Relaxed surfaces of SrCa3O4 (I4/mmm)

Miller indices refer to the conventional cell with roughly a = 4.9 Å, c = 9.8 Å. A slab's termination, or an adsorbate's site, needn't be the most stable one. Unless it was free, the lattice is the bulk crystal's, which may come from another functional.

A (001) slab (9 Ca, 12 O and 3 Sr atoms), relaxed in r2SCAN with the first 8 atoms held:
24
Lattice="4.905 0 0 0 4.905 0 0 0 27.692" pbc="T T F"
Sr 0 0 12.582
O 2.453 0 12.582
O 0 2.453 12.582
Ca 2.453 2.453 12.582
O 2.453 2.453 14.935
Ca 2.453 0 15.023
Ca 0 2.453 15.023
O 0 0 15.11
Sr 2.453 2.453 7.61
Ca 0 0 7.818
O 2.453 0 7.798
O 0 2.453 7.798
O 0 0 10.061
Ca 2.453 0 10.141
Ca 0 2.453 10.141
O 2.453 2.453 10.187
Ca 0 0 17.474
O 2.453 0 17.477
O 0 2.453 17.477
Sr 2.453 2.453 17.461
O 0 0 19.797
Ca 2.453 0 19.865
Ca 0 2.453 19.865
O 2.453 2.453 19.938
